Relaxed structures: Os(0001) on HfO2(100) (polar orthorhombic hafnia structure)

The metal film is strained to fit the substrate, and the learned potential PET-MAD placed it. DFT then relaxed the substrate's upper half and the film's two nearest planes, with the rest of the film rigid.

The substrate's slab alone (32 Hf and 64 O atoms), relaxed in r2SCAN+rVV10:
96
Lattice="10.0359 0 0 0 10.0897 0 0 0 29.2899" pbc="T T F"
O 0.029 1.264 5.5
O 5.047 1.264 5.5
O 0.029 6.309 5.5
O 5.047 6.309 5.5
O 2.472 3.974 5.725
O 7.49 3.974 5.725
O 2.472 9.019 5.725
O 7.49 9.019 5.725
Hf 1.206 2.541 6.446
Hf 6.223 2.541 6.446
Hf 1.206 7.586 6.446
Hf 6.223 7.586 6.446
Hf 3.811 0.1 6.627
Hf 8.829 0.1 6.627
Hf 3.811 5.145 6.627
Hf 8.829 5.145 6.627
O 2.745 1.667 7.285
O 7.763 1.667 7.285
O 2.745 6.712 7.285
O 7.763 6.712 7.285
O 0.121 3.818 7.59
O 5.139 3.818 7.59
O 0.121 8.863 7.59
O 5.139 8.863 7.59
O 0.131 1.307 8.073
O 5.149 1.307 8.073
O 0.131 6.352 8.073
O 5.149 6.352 8.073
O 2.789 4.288 8.456
O 7.807 4.288 8.456
O 2.789 9.333 8.456
O 7.807 9.333 8.456
Hf 3.814 2.564 9.026
Hf 8.832 2.564 9.026
Hf 3.814 7.609 9.026
Hf 8.832 7.609 9.026
Hf 1.154 0.035 9.335
Hf 6.172 0.035 9.335
Hf 1.154 5.08 9.335
Hf 6.172 5.08 9.335
O 2.147 1.829 9.875
O 7.165 1.829 9.875
O 2.147 6.874 9.875
O 7.165 6.874 9.875
O 4.814 3.781 10.414
O 9.832 3.781 10.414
O 4.814 8.826 10.414
O 9.832 8.826 10.414
O 4.814 1.259 10.576
O 9.832 1.259 10.576
O 4.814 6.303 10.576
O 9.832 6.303 10.576
O 2.192 4.313 11.104
O 7.211 4.296 11.071
O 2.193 9.339 11.069
O 7.208 9.36 11.106
Hf 1.12 2.559 11.646
Hf 6.168 2.551 11.638
Hf 1.149 7.597 11.637
Hf 6.137 7.604 11.645
Hf 3.809 0.053 11.971
Hf 8.841 0.059 11.974
Hf 3.825 5.1 11.973
Hf 8.826 5.099 11.971
O 2.57 1.573 12.644
O 7.808 1.797 12.551
O 7.585 6.618 12.644
O 2.784 6.832 12.55
O 0.167 8.91 12.849
O 0.213 3.927 12.886
O 5.189 3.865 12.851
O 5.228 8.968 12.889
O 0.096 1.396 13.392
O 5.15 1.384 13.398
O 0.126 6.429 13.404
O 5.109 6.439 13.391
O 2.878 4.241 13.793
O 7.867 4.273 13.766
O 2.843 9.313 13.756
O 7.899 9.296 13.794
Hf 8.718 2.573 14.39
Hf 3.697 7.615 14.388
Hf 1.662 0.613 14.491
Hf 4.32 3.029 14.533
Hf 1.166 4.995 14.493
Hf 6.676 5.663 14.493
Hf 9.337 8.075 14.535
Hf 6.183 10.04 14.497
O 7.29 1.498 15.271
O 2.275 6.542 15.271
O 2.975 1.787 15.395
O 0.088 3.622 15.447
O 7.978 6.852 15.396
O 5.103 8.664 15.449
O 5.459 4.368 15.459
O 0.449 9.405 15.456

The substrate's slab alone (32 Hf and 64 O atoms), relaxed in r2SCAN+rVV10:
96
Lattice="10.0359 0 0 0 10.0897 0 0 0 29.2899" pbc="T T F"
O 0.029 1.264 5.5
O 5.047 1.264 5.5
O 0.029 6.309 5.5
O 5.047 6.309 5.5
O 2.472 3.974 5.725
O 7.49 3.974 5.725
O 2.472 9.019 5.725
O 7.49 9.019 5.725
Hf 1.206 2.541 6.446
Hf 6.223 2.541 6.446
Hf 1.206 7.586 6.446
Hf 6.223 7.586 6.446
Hf 3.811 0.1 6.627
Hf 8.829 0.1 6.627
Hf 3.811 5.145 6.627
Hf 8.829 5.145 6.627
O 2.745 1.667 7.285
O 7.763 1.667 7.285
O 2.745 6.712 7.285
O 7.763 6.712 7.285
O 0.121 3.818 7.59
O 5.139 3.818 7.59
O 0.121 8.863 7.59
O 5.139 8.863 7.59
O 0.131 1.307 8.073
O 5.149 1.307 8.073
O 0.131 6.352 8.073
O 5.149 6.352 8.073
O 2.789 4.288 8.456
O 7.807 4.288 8.456
O 2.789 9.333 8.456
O 7.807 9.333 8.456
Hf 3.814 2.564 9.026
Hf 8.832 2.564 9.026
Hf 3.814 7.609 9.026
Hf 8.832 7.609 9.026
Hf 1.154 0.035 9.335
Hf 6.172 0.035 9.335
Hf 1.154 5.08 9.335
Hf 6.172 5.08 9.335
O 2.147 1.829 9.875
O 7.165 1.829 9.875
O 2.147 6.874 9.875
O 7.165 6.874 9.875
O 4.814 3.781 10.414
O 9.832 3.781 10.414
O 4.814 8.826 10.414
O 9.832 8.826 10.414
O 4.814 1.259 10.576
O 9.832 1.259 10.576
O 4.814 6.303 10.576
O 9.832 6.303 10.576
O 2.162 4.322 11.085
O 7.18 4.322 11.085
O 2.162 9.367 11.085
O 7.18 9.367 11.085
Hf 1.156 2.553 11.652
Hf 6.173 2.553 11.652
Hf 1.156 7.598 11.652
Hf 6.173 7.598 11.652
Hf 3.812 0.032 11.956
Hf 8.83 0.032 11.956
Hf 3.812 5.077 11.956
Hf 8.83 5.077 11.956
O 2.783 1.749 12.531
O 7.801 1.749 12.531
O 2.783 6.794 12.531
O 7.801 6.794 12.531
O 0.133 3.827 12.91
O 5.151 3.827 12.91
O 0.133 8.872 12.91
O 5.151 8.872 12.91
O 0.118 1.291 13.398
O 5.136 1.291 13.398
O 0.118 6.336 13.398
O 5.136 6.336 13.398
O 2.741 4.177 13.69
O 7.758 4.177 13.69
O 2.741 9.222 13.69
O 7.758 9.222 13.69
Hf 3.81 2.615 14.357
Hf 8.828 2.615 14.357
Hf 3.81 7.66 14.357
Hf 8.828 7.66 14.357
Hf 1.206 0.012 14.536
Hf 6.223 0.012 14.536
Hf 1.206 5.057 14.536
Hf 6.223 5.057 14.536
O 2.475 1.442 15.259
O 7.493 1.442 15.259
O 2.475 6.487 15.259
O 7.493 6.487 15.259
O 0.027 3.782 15.482
O 5.045 3.782 15.482
O 0.027 8.827 15.482
O 5.045 8.827 15.482

The strained film alone (60 Os atoms), relaxed in r2SCAN+rVV10:
60
Lattice="10.0359 0 0 0 10.0897 0 0 0 29.2899" pbc="T T F"
Os 7.961 0.052 17.863
Os 5.285 0.725 17.863
Os 2.609 1.398 17.863
Os 9.968 2.07 17.863
Os 7.292 2.743 17.863
Os 4.616 3.416 17.863
Os 1.94 4.088 17.863
Os 9.299 4.761 17.863
Os 6.623 5.434 17.863
Os 3.947 6.106 17.863
Os 1.271 6.779 17.863
Os 8.63 7.452 17.863
Os 5.954 8.124 17.863
Os 3.278 8.797 17.863
Os 0.602 9.47 17.863
Os 3.731 0.269 19.916
Os 1.055 0.942 19.916
Os 8.414 1.615 19.916
Os 5.738 2.287 19.916
Os 3.062 2.96 19.916
Os 0.385 3.633 19.916
Os 7.745 4.305 19.916
Os 5.069 4.978 19.916
Os 2.393 5.651 19.916
Os 9.752 6.323 19.916
Os 7.076 6.996 19.916
Os 4.4 7.669 19.916
Os 1.724 8.341 19.916
Os 9.083 9.014 19.916
Os 6.407 9.687 19.916
Os 7.96 0.06 22.029
Os 5.284 0.732 22.029
Os 2.608 1.405 22.029
Os 9.967 2.077 22.029
Os 7.291 2.75 22.029
Os 4.615 3.423 22.029
Os 1.939 4.096 22.029
Os 9.298 4.768 22.029
Os 6.622 5.441 22.029
Os 3.946 6.113 22.029
Os 1.27 6.786 22.029
Os 8.629 7.459 22.029
Os 5.953 8.131 22.029
Os 3.277 8.804 22.029
Os 0.6 9.477 22.029
Os 3.723 0.284 24.184
Os 1.047 0.956 24.184
Os 8.406 1.629 24.184
Os 5.73 2.302 24.184
Os 3.054 2.974 24.184
Os 0.377 3.647 24.184
Os 7.737 4.32 24.184
Os 5.061 4.992 24.184
Os 2.385 5.665 24.184
Os 9.744 6.338 24.184
Os 7.068 7.01 24.184
Os 4.392 7.683 24.184
Os 1.716 8.356 24.184
Os 9.075 9.028 24.184
Os 6.399 9.701 24.184
